Relaxed structures: SrBiSe2F

In a sheet of SrBiSe2F, one Bi atom in 4 was replaced by Si, Ti or Ge. All runs used one cell of 20 atoms, in which the atoms and the in-plane lattice relaxed.

A sheet of SrBiSe2F, relaxed in r2SCAN (doubtful: the cell's symmetry or starting geometry may have kept it from a lower structure):
20
Lattice="-4.1322 4.1322 0 -4.1322 -4.1322 0 0 0 24.7514" pbc="T T F"
Se -4.132 -2.066 6.466
Se -4.132 2.066 6.466
Bi -6.198 0 7.019
Bi -2.066 0 7.019
Se -6.198 0 9.632
Se -2.066 0 9.632
Sr -4.132 -2.066 10.967
Sr -4.132 2.066 10.967
F -2.066 -2.066 12.376
F -4.132 0 12.376
F 0 0 12.376
F -2.066 2.066 12.376
Sr -6.198 0 13.785
Sr -2.066 0 13.785
Se -4.132 -2.066 15.119
Se -4.132 2.066 15.119
Bi -4.132 -2.066 17.733
Bi -4.132 2.066 17.733
Se -6.198 0 18.286
Se -2.066 0 18.286

A sheet of SrBiSe2F, relaxed in PBEsol:
20
Lattice="-4.0868 4.0868 0 -4.0868 -4.0868 0 0 0 24.7514" pbc="T T F"
Se -4.087 -2.043 6.443
Se -4.087 2.043 6.443
Bi -6.13 0 7.039
Bi -2.043 0 7.039
Se -6.13 0 9.653
Se -2.043 0 9.653
Sr -4.087 -2.043 10.971
Sr -4.087 2.043 10.971
F -2.043 -2.043 12.376
F -4.087 0 12.376
F 0 0 12.376
F -2.043 2.043 12.376
Sr -6.13 0 13.781
Sr -2.043 0 13.781
Se -4.087 -2.043 15.098
Se -4.087 2.043 15.098
Bi -4.087 -2.043 17.713
Bi -4.087 2.043 17.713
Se -6.13 0 18.308
Se -2.043 0 18.308

A sheet of SrBiSe2F, relaxed in r2SCAN+rVV10 (doubtful: the cell's symmetry or starting geometry may have kept it from a lower structure):
20
Lattice="-4.1172 4.1172 0 -4.1172 -4.1172 0 0 0 24.7514" pbc="T T F"
Se -4.117 -2.059 6.517
Se -4.117 2.059 6.517
Bi -6.176 0 7.055
Bi -2.059 0 7.055
Se -6.176 0 9.662
Se -2.059 0 9.662
Sr -4.117 -2.059 10.973
Sr -4.117 2.059 10.973
F -2.059 -2.059 12.376
F -4.117 0 12.376
F 0 0 12.376
F -2.059 2.059 12.376
Sr -6.176 0 13.778
Sr -2.059 0 13.778
Se -4.117 -2.059 15.089
Se -4.117 2.059 15.089
Bi -4.117 -2.059 17.696
Bi -4.117 2.059 17.696
Se -6.176 0 18.235
Se -2.059 0 18.235

A sheet of SrBiSe2F, relaxed in HSE06 (doubtful: the cell's symmetry or starting geometry may have kept it from a lower structure):
20
Lattice="-4.1232 4.1232 0 -4.1232 -4.1232 0 0 0 24.7514" pbc="T T F"
Se -4.123 -2.062 6.444
Se -4.123 2.062 6.444
Bi -6.185 0 6.994
Bi -2.062 0 6.994
Se -6.185 0 9.599
Se -2.062 0 9.599
Sr -4.123 -2.062 10.955
Sr -4.123 2.062 10.955
F -2.062 -2.062 12.376
F -4.123 0 12.376
F 0 0 12.376
F -2.062 2.062 12.376
Sr -6.185 0 13.797
Sr -2.062 0 13.797
Se -4.123 -2.062 15.153
Se -4.123 2.062 15.153
Bi -4.123 -2.062 17.758
Bi -4.123 2.062 17.758
Se -6.185 0 18.307
Se -2.062 0 18.307

A sheet of SrBiSe2F, relaxed in HISS (doubtful: the cell's symmetry or starting geometry may have kept it from a lower structure):
20
Lattice="-4.1204 4.1204 0 -4.1204 -4.1204 0 0 0 24.7514" pbc="T T F"
Se -4.12 -2.06 6.566
Se -4.12 2.06 6.566
Bi -6.181 0 7.044
Bi -2.06 0 7.044
Se -6.181 0 9.627
Se -2.06 0 9.627
Sr -4.12 -2.06 10.963
Sr -4.12 2.06 10.963
F -2.06 -2.06 12.376
F -4.12 0 12.376
F 0 0 12.376
F -2.06 2.06 12.376
Sr -6.181 0 13.788
Sr -2.06 0 13.788
Se -4.12 -2.06 15.124
Se -4.12 2.06 15.124
Bi -4.12 -2.06 17.708
Bi -4.12 2.06 17.708
Se -6.181 0 18.185
Se -2.06 0 18.185

Si substituting for Bi in a sheet of SrBiSe2F, 1 in 4, spin-polarized, relaxed in r2SCAN (doubtful: the cells may differ in a second way, such as a distortion that only some of them made, so their differences needn't come from the stated change):
20
Lattice="-4.1325 4.1845 0 -4.1325 -4.1845 0 0 0 24.7514" pbc="T T F"
Se -4.135 -2.363 6.543
Se -4.135 1.821 6.541
Bi -6.2 -0.001 7.094
Bi -2.069 -0.001 7.094
Se -6.201 0.013 9.71
Se -2.069 0.013 9.71
Sr -4.135 -2.08 11.026
Sr -4.135 2.102 11.038
F -4.135 -4.169 12.422
F -6.196 -2.073 12.434
F -2.074 -2.073 12.434
F -4.135 0.003 12.438
Sr -6.207 0.024 13.836
Sr -2.062 0.024 13.836
Se -4.135 2.114 15.08
Se -4.135 -2.061 15.184
Si -4.135 -2.542 17.392
Bi -4.135 2.051 17.672
Se -6.484 0.346 18.047
Se -1.786 0.346 18.047

Si substituting for Bi in a sheet of SrBiSe2F, 1 in 4, spin-polarized, relaxed in PBEsol (doubtful):
20
Lattice="-4.067 4.087 0 -4.067 -4.087 0 0 0 24.7514" pbc="T T F"
Se -4.069 -2.166 6.469
Se -4.069 1.921 6.468
Bi -6.102 -0.026 7.077
Bi -2.036 -0.026 7.077
Se -6.103 -0.009 9.694
Se -2.035 -0.009 9.694
Sr -4.069 -2.053 11.012
Sr -4.069 2.031 11.024
F -2.041 -2.052 12.428
F -4.069 -0.019 12.431
F -2.03 2.035 12.428
F -4.069 4.08 12.422
Sr -6.107 -0.006 13.838
Sr -2.031 -0.006 13.838
Se -4.069 2.033 15.085
Se -4.069 -2.038 15.202
Si -4.069 -2.372 17.451
Bi -4.069 1.976 17.679
Se -6.375 0.329 18.129
Se -1.763 0.329 18.129

Si substituting for Bi in a sheet of SrBiSe2F, 1 in 4, spin-polarized, relaxed in r2SCAN+rVV10 (doubtful: the cells may differ in a second way, such as a distortion that only some of them made, so their differences needn't come from the stated change):
20
Lattice="-4.1183 4.158 0 -4.1183 -4.158 0 0 0 24.7514" pbc="T T F"
Se -4.121 -2.296 6.602
Se -4.121 1.861 6.6
Bi -6.179 0.014 7.13
Bi -2.062 0.014 7.13
Se -6.18 0.014 9.739
Se -2.061 0.014 9.739
Sr -4.121 -2.065 11.031
Sr -4.121 2.09 11.045
F -4.121 -4.14 12.424
F -6.174 -2.058 12.435
F -2.068 -2.058 12.435
F -4.121 0.003 12.44
Sr -6.187 0.026 13.832
Sr -2.054 0.026 13.832
Se -4.121 2.098 15.049
Se -4.121 -2.04 15.163
Si -4.121 -2.553 17.359
Bi -4.121 2.011 17.634
Se -6.452 0.294 17.978
Se -1.789 0.294 17.978

Si substituting for Bi in a sheet of SrBiSe2F, 1 in 4, spin-polarized, relaxed in HSE06 (doubtful: the cells may differ in a second way, such as a distortion that only some of them made, so their differences needn't come from the stated change):
20
Lattice="-4.1183 4.182 0 -4.1183 -4.182 0 0 0 24.7514" pbc="T T F"
Se -4.121 -2.404 6.506
Se -4.121 1.778 6.505
Bi -6.179 -0.023 7.062
Bi -2.062 -0.023 7.062
Se -6.179 0.019 9.672
Se -2.062 0.019 9.672
Sr -4.121 -2.074 11.013
Sr -4.121 2.106 11.021
F -4.121 -4.164 12.418
F -6.176 -2.071 12.432
F -2.065 -2.071 12.432
F -4.121 0.007 12.437
Sr -6.186 0.024 13.845
Sr -2.055 0.024 13.845
Se -4.121 2.117 15.12
Se -4.121 -2.069 15.213
Si -4.121 -2.524 17.424
Bi -4.121 2.081 17.706
Se -6.458 0.373 18.095
Se -1.784 0.373 18.095

Si substituting for Bi in a sheet of SrBiSe2F, 1 in 4, spin-polarized, relaxed in HISS (doubtful: the cells may differ in a second way, such as a distortion that only some of them made, so their differences needn't come from the stated change):
20
Lattice="-4.1029 4.1929 0 -4.1029 -4.1929 0 0 0 24.7514" pbc="T T F"
Se -4.105 -2.426 6.602
Se -4.105 1.766 6.601
Bi -6.156 -0.009 7.105
Bi -2.055 -0.009 7.105
Se -6.156 0.019 9.696
Se -2.054 0.019 9.696
Sr -4.105 -2.079 11.023
Sr -4.105 2.112 11.029
F -4.105 -4.175 12.417
F -6.154 -2.073 12.433
F -2.056 -2.073 12.433
F -4.105 0.01 12.433
Sr -6.163 0.029 13.834
Sr -2.047 0.029 13.834
Se -4.105 2.121 15.102
Se -4.105 -2.062 15.177
Si -4.105 -2.529 17.37
Bi -4.105 2.049 17.669
Se -6.431 0.379 18.008
Se -1.779 0.379 18.008

Ti substituting for Bi in a sheet of SrBiSe2F, 1 in 4, relaxed in r2SCAN (doubtful: the cells may differ in a second way, such as a distortion that only some of them made, so their differences needn't come from the stated change):
20
Lattice="-4.1734 4.1602 0 -4.1734 -4.1602 0 0 0 24.7514" pbc="T T F"
Se -4.417 -2.073 6.592
Se -4.418 2.087 6.59
Bi -6.235 0.006 7.099
Bi -2.062 0.007 7.099
Se -6.236 0.007 9.719
Se -2.062 0.007 9.719
Sr -4.153 -2.073 11.001
Sr -4.149 2.087 11.018
F -6.224 -2.073 12.437
F -8.321 0.015 12.424
F -4.147 -0.001 12.424
F -6.249 2.087 12.415
Sr -6.235 0.016 13.799
Sr -2.061 -0.002 13.799
Se -4.146 2.087 15.069
Se -4.138 -2.073 15.253
Ti -3.458 -2.073 17.49
Bi -4.404 2.087 17.68
Se -6.592 0.023 18.123
Se -2.419 -0.009 18.123

Ti substituting for Bi in a sheet of SrBiSe2F, 1 in 4, relaxed in PBEsol:
20
Lattice="-4.1009 4.1094 0 -4.1009 -4.1094 0 0 0 24.7514" pbc="T T F"
Se -4.239 -2.048 6.567
Se -4.24 2.062 6.565
Bi -6.146 0.006 7.116
Bi -2.045 0.007 7.116
Se -6.133 0.008 9.736
Se -2.032 0.006 9.736
Sr -4.087 -2.048 11.004
Sr -4.081 2.062 11.028
F -6.12 -2.048 12.448
F -2.049 -2.048 12.425
F -8.183 0.017 12.431
F -4.082 -0.004 12.431
Sr -6.132 0.018 13.811
Sr -2.031 -0.004 13.811
Se -4.071 2.062 15.051
Se -4.08 -2.048 15.269
Ti -3.465 -2.048 17.509
Bi -4.371 2.062 17.66
Se -6.47 0.009 18.081
Se -2.369 0.005 18.081

Ti substituting for Bi in a sheet of SrBiSe2F, 1 in 4, relaxed in r2SCAN+rVV10 (doubtful: the cells may differ in a second way, such as a distortion that only some of them made, so their differences needn't come from the stated change):
20
Lattice="-4.1451 4.1426 0 -4.1451 -4.1426 0 0 0 24.7514" pbc="T T F"
Se -4.349 -2.064 6.643
Se -4.351 2.078 6.641
Bi -6.193 0.007 7.132
Bi -2.048 0.007 7.132
Se -6.203 0.008 9.745
Se -2.058 0.006 9.745
Sr -4.133 -2.064 11.006
Sr -4.129 2.078 11.025
F -6.19 -2.064 12.438
F -2.07 -2.064 12.417
F -8.273 0.015 12.425
F -4.128 -0.002 12.425
Sr -6.201 0.016 13.798
Sr -2.056 -0.002 13.798
Se -4.122 2.078 15.042
Se -4.124 -2.064 15.23
Ti -3.449 -2.064 17.464
Bi -4.372 2.078 17.647
Se -6.527 0.01 18.061
Se -2.382 0.003 18.061

Ge substituting for Bi in a sheet of SrBiSe2F, 1 in 4, spin-polarized, relaxed in r2SCAN (doubtful: the cells may differ in a second way, such as a distortion that only some of them made, so their differences needn't come from the stated change):
20
Lattice="-4.174 4.1055 0 -4.174 -4.1055 0 0 0 24.7514" pbc="T T F"
Se -4.445 -2.052 6.488
Se -4.445 2.054 6.488
Bi -6.278 0.001 7.058
Bi -2.104 0.001 7.058
Se -6.256 0.001 9.676
Se -2.082 0.001 9.676
Sr -4.171 -2.052 11.009
Sr -4.172 2.054 11.014
F -6.257 -2.052 12.411
F -2.089 -2.052 12.416
F -8.342 0.004 12.422
F -4.168 -0.002 12.422
Sr -6.253 -0.001 13.827
Sr -2.079 0.003 13.827
Se -4.169 2.054 15.111
Se -4.158 -2.052 15.176
Ge -4.467 -2.052 17.519
Bi -4.226 2.054 17.709
Se -5.927 -0.199 18.168
Se -1.753 0.2 18.168

Ge substituting for Bi in a sheet of SrBiSe2F, 1 in 4, spin-polarized, relaxed in PBEsol:
20
Lattice="-4.0863 4.0587 0 -4.0863 -4.0587 0 0 0 24.7514" pbc="T T F"
Se -4.198 2.03 6.45
Se -4.198 -2.028 6.45
Bi -6.157 0.001 7.065
Bi -2.07 0.001 7.065
Se -6.14 0.001 9.679
Se -2.054 0.001 9.679
Sr -4.098 -2.028 11.008
Sr -4.099 2.03 11.016
F -2.06 -2.028 12.417
F -4.096 -0.003 12.419
F -0.01 0.005 12.419
F -2.052 2.03 12.414
Sr -6.138 -0.002 13.835
Sr -2.052 0.003 13.835
Se -4.098 2.03 15.092
Se -4.085 -2.028 15.186
Ge -4.339 -2.028 17.545
Bi -4.149 2.03 17.69
Se -5.863 -0.201 18.19
Se -1.777 0.203 18.19

Ge substituting for Bi in a sheet of SrBiSe2F, 1 in 4, spin-polarized, relaxed in r2SCAN+rVV10 (doubtful: the cells may differ in a second way, such as a distortion that only some of them made, so their differences needn't come from the stated change):
20
Lattice="-4.1439 4.0899 0 -4.1439 -4.0899 0 0 0 24.7514" pbc="T T F"
Se -4.376 -2.044 6.528
Se -4.376 2.046 6.528
Bi -6.234 0.001 7.088
Bi -2.09 0.001 7.088
Se -6.213 0.001 9.7
Se -2.069 0.001 9.7
Sr -4.141 -2.044 11.012
Sr -4.143 2.046 11.019
F -6.211 -2.044 12.412
F -2.074 -2.044 12.417
F -8.281 0.004 12.423
F -4.137 -0.002 12.423
Sr -6.206 -0.002 13.823
Sr -2.062 0.004 13.823
Se -4.138 2.046 15.087
Se -4.123 -2.044 15.156
Ge -4.438 -2.044 17.493
Bi -4.205 2.046 17.679
Se -5.916 -0.196 18.124
Se -1.772 0.198 18.124

Ge substituting for Bi in a sheet of SrBiSe2F, 1 in 4, spin-polarized, relaxed in HSE06 (doubtful: the cells may differ in a second way, such as a distortion that only some of them made, so their differences needn't come from the stated change):
20
Lattice="-4.1759 4.0906 0 -4.1759 -4.0906 0 0 0 24.7514" pbc="T T F"
Se -4.496 -2.044 6.458
Se -4.496 2.046 6.458
Bi -6.305 0.001 7.033
Bi -2.129 0.001 7.033
Se -6.253 0.001 9.643
Se -2.077 0.001 9.643
Sr -4.168 -2.044 10.996
Sr -4.169 2.046 11
F -6.256 -2.044 12.409
F -8.342 0.003 12.42
F -4.166 -0.001 12.42
F -6.261 2.046 12.415
Sr -6.252 -0.002 13.836
Sr -2.076 0.003 13.836
Se -4.168 2.046 15.146
Se -4.159 -2.044 15.205
Ge -4.45 -2.044 17.549
Bi -4.205 2.046 17.738
Se -5.901 -0.187 18.205
Se -1.725 0.189 18.205

Ge substituting for Bi in a sheet of SrBiSe2F, 1 in 4, spin-polarized, relaxed in HISS (doubtful: the cells may differ in a second way, such as a distortion that only some of them made, so their differences needn't come from the stated change):
20
Lattice="-4.1911 4.0747 0 -4.1911 -4.0747 0 0 0 24.7514" pbc="T T F"
Se -4.544 -2.036 6.548
Se -4.545 2.038 6.548
Bi -6.321 0.001 7.075
Bi -2.13 0.001 7.075
Se -6.274 0.001 9.667
Se -2.083 0.001 9.667
Sr -4.181 -2.036 11.008
Sr -4.182 2.038 11.009
F -6.277 -2.036 12.406
F -8.368 0.002 12.423
F -4.177 0 12.423
F -6.28 2.038 12.412
Sr -6.27 -0.002 13.826
Sr -2.079 0.004 13.826
Se -4.179 2.038 15.129
Se -4.166 -2.036 15.169
Ge -4.476 -2.036 17.489
Bi -4.235 2.038 17.705
Se -5.906 -0.177 18.121
Se -1.715 0.179 18.121
